Relaxed crystal structures

HoSbO4 (P-1), relaxed in r2SCAN+rVV10:
{"group": "P-1", "cell": {"a": 5.306, "b": 7.43, "c": 7.523, "alpha": 81.47, "beta": 88.17, "gamma": 89.7}, "sites": [["Ho", "2i", 0.214, 0.3923, 0.3445], ["Ho", "2i", 0.2651, 0.888, 0.3669], ["Sb", "2i", 0.2366, 0.3058, 0.8363], ["Sb", "2i", 0.2767, 0.8086, 0.8365], ["O", "2i", 0.0097, 0.8825, 0.6684], ["O", "2i", 0.0355, 0.3275, 0.6138], ["O", "2i", 0.0903, 0.8113, 0.0668], ["O", "2i", 0.1265, 0.5621, 0.8327], ["O", "2i", 0.3912, 0.0611, 0.8291], ["O", "2i", 0.3998, 0.3069, 0.0689], ["O", "2i", 0.4725, 0.6209, 0.317], ["O", "2i", 0.4939, 0.8251, 0.6113]]}

HoAsO4 (I41/amd), relaxed in r2SCAN+rVV10:
{"group": "I4_1/amd", "origin": 2, "cell": {"a": 6.998, "c": 6.254}, "sites": [["Ho", "4a", 0, 0.75, 0.125], ["As", "4b", 0, 0.25, 0.375], ["O", "16h", 0, 0.4326, 0.1994]]}

HoVO4 (I41/amd), relaxed in r2SCAN+rVV10:
{"group": "I4_1/amd", "origin": 2, "cell": {"a": 7.062, "c": 6.238}, "sites": [["Ho", "4a", 0, 0.75, 0.125], ["V", "4b", 0, 0.25, 0.375], ["O", "16h", 0, 0.4352, 0.1999]]}

Ho2Sn2O7 (Fd-3m), relaxed in r2SCAN+rVV10:
{"group": "Fd-3m", "origin": 2, "cell": {"a": 10.326}, "sites": [["Ho", "16d", 0.5, 0.5, 0.5], ["Sn", "16c", 0, 0, 0], ["O", "48f", 0.3392, 0.125, 0.125], ["O", "8b", 0.375, 0.375, 0.375]]}

TlHo3(AsO4)4 (P-4m2), relaxed in r2SCAN+rVV10:
{"group": "P-4m2", "cell": {"a": 7.005, "c": 6.261}, "sites": [["Tl", "1a", 0, 0, 0], ["Ho", "1c", 0.5, 0.5, 0.5], ["Ho", "2g", 0, 0.5, 0.7502], ["As", "1d", 0, 0, 0.5], ["As", "1b", 0.5, 0.5, 0], ["As", "2g", 0, 0.5, 0.2506], ["O", "4j", 0.32, 0, 0.9296], ["O", "4j", 0.1838, 0, 0.3261], ["O", "4k", 0.1825, 0.5, 0.4257], ["O", "4k", 0.3179, 0.5, 0.8239]]}

TlHo3(AsO4)4 (Pmmn), relaxed in r2SCAN+rVV10:
{"group": "Pmmn", "origin": 1, "cell": {"a": 7.006, "b": 14.004, "c": 6.262}, "sites": [["Tl", "2a", 0, 0, 0.8753], ["Ho", "2b", 0, 0.5, 0.8751], ["Ho", "4e", 0, 0.2502, 0.625], ["As", "2a", 0, 0, 0.3754], ["As", "2b", 0, 0.5, 0.3753], ["As", "4e", 0, 0.2495, 0.1253], ["O", "4f", 0.184, 0, 0.2018], ["O", "4e", 0, 0.0919, 0.5493], ["O", "4f", 0.3201, 0, 0.8049], ["O", "4e", 0, 0.4087, 0.5503], ["O", "4e", 0, 0.1597, 0.9443], ["O", "4e", 0, 0.3407, 0.9497], ["O", "8g", 0.1823, 0.2491, 0.3008]]}

TlHo2(AsO4)3 (Fddd), relaxed in r2SCAN+rVV10:
{"group": "Fddd", "origin": 1, "cell": {"a": 9.91, "b": 29.718, "c": 6.264}, "sites": [["Tl", "8a", 0, 0, 0], ["Ho", "16f", 0, 0.3335, 0], ["As", "8b", 0, 0, 0.5], ["As", "16f", 0, 0.333, 0.5], ["O", "32h", 0.9086, 0.0308, 0.3258], ["O", "32h", 0.9082, 0.3634, 0.3252], ["O", "32h", 0.0896, 0.3031, 0.3193]]}

HoAsO4 (I41/a), relaxed in r2SCAN+rVV10:
{"group": "I4_1/a", "origin": 2, "cell": {"a": 4.957, "c": 11.083}, "sites": [["Ho", "4a", 0, 0.25, 0.125], ["As", "4b", 0, 0.25, 0.625], ["O", "16f", 0.1485, 0.002, 0.2955]]}

HoAlTeO6 (P312), relaxed in r2SCAN+rVV10:
{"group": "P312", "cell": {"a": 5.001, "c": 4.833}, "sites": [["Ho", "1a", 0, 0, 0], ["Al", "1d", "1/3", "2/3", 0.5], ["Te", "1f", "2/3", "1/3", 0.5], ["O", "6l", 0.3633, 0.9978, 0.2818]]}

Tl2Ho5In(AsO4)8 (Pmm2), relaxed in r2SCAN+rVV10:
{"group": "Pmm2", "cell": {"a": 6.984, "b": 13.971, "c": 6.251}, "sites": [["Tl", "1a", 0, 0, 0.8756], ["Tl", "1d", 0.5, 0.5, 0.1266], ["In", "1b", 0, 0.5, 0.8768], ["Ho", "1c", 0.5, 0, 0.1248], ["Ho", "2g", 0, 0.2513, 0.6246], ["Ho", "2h", 0.5, 0.2502, 0.3752], ["As", "1a", 0, 0, 0.3753], ["As", "1d", 0.5, 0.5, 0.6286], ["As", "1b", 0, 0.5, 0.3766], ["As", "1c", 0.5, 0, 0.6245], ["As", "2g", 0, 0.2533, 0.1239], ["As", "2h", 0.5, 0.2505, 0.875], ["O", "2e", 0.1838, 0, 0.2004], ["O", "2f", 0.3147, 0.5, 0.8034], ["O", "2g", 0, 0.0922, 0.549], ["O", "2h", 0.5, 0.4081, 0.4536], ["O", "2e", 0.3196, 0, 0.8049], ["O", "2f", 0.1789, 0.5, 0.1934], ["O", "2g", 0, 0.4097, 0.5553], ["O", "2h", 0.5, 0.0914, 0.4494], ["O", "2g", 0, 0.1623, 0.9454], ["O", "2h", 0.5, 0.3404, 0.0559], ["O", "2g", 0, 0.3442, 0.9446], ["O", "2h", 0.5, 0.1591, 0.0509], ["O", "4i", 0.1824, 0.2523, 0.3], ["O", "4i", 0.3174, 0.2505, 0.6991]]}

TlHo2(AsO4)3 (C2/c), relaxed in r2SCAN+rVV10:
{"group": "C2/c", "cell": {"a": 7, "b": 11.195, "c": 11.062, "beta": 108.43}, "sites": [["Tl", "4e", 0, 0.3744, 0.25], ["Ho", "8f", 0.1674, 0.1247, 0.0836], ["As", "4e", 0, 0.8728, 0.25], ["As", "8f", 0.1674, 0.6238, 0.0818], ["O", "8f", 0.9513, 0.2944, 0.0509], ["O", "8f", 0.6187, 0.2953, 0.3843], ["O", "8f", 0.2821, 0.2985, 0.7171], ["O", "8f", 0.0191, 0.5468, 0.3853], ["O", "8f", 0.6825, 0.5458, 0.7157], ["O", "8f", 0.3514, 0.5455, 0.0482]]}

TlHo2(AsO4)3 (I41/a), relaxed in r2SCAN+rVV10:
{"group": "I4_1/a", "origin": 2, "cell": {"a": 4.949, "c": 33.575}, "sites": [["Tl", "4a", 0, 0.25, 0.125], ["Ho", "8e", 0, 0.25, 0.4586], ["As", "4b", 0, 0.25, 0.625], ["As", "8e", 0, 0.25, 0.2913], ["O", "16f", 0.1538, 0.0003, 0.0674], ["O", "16f", 0.1484, 0.0023, 0.4017], ["O", "16f", 0.1502, 0.002, 0.7349]]}
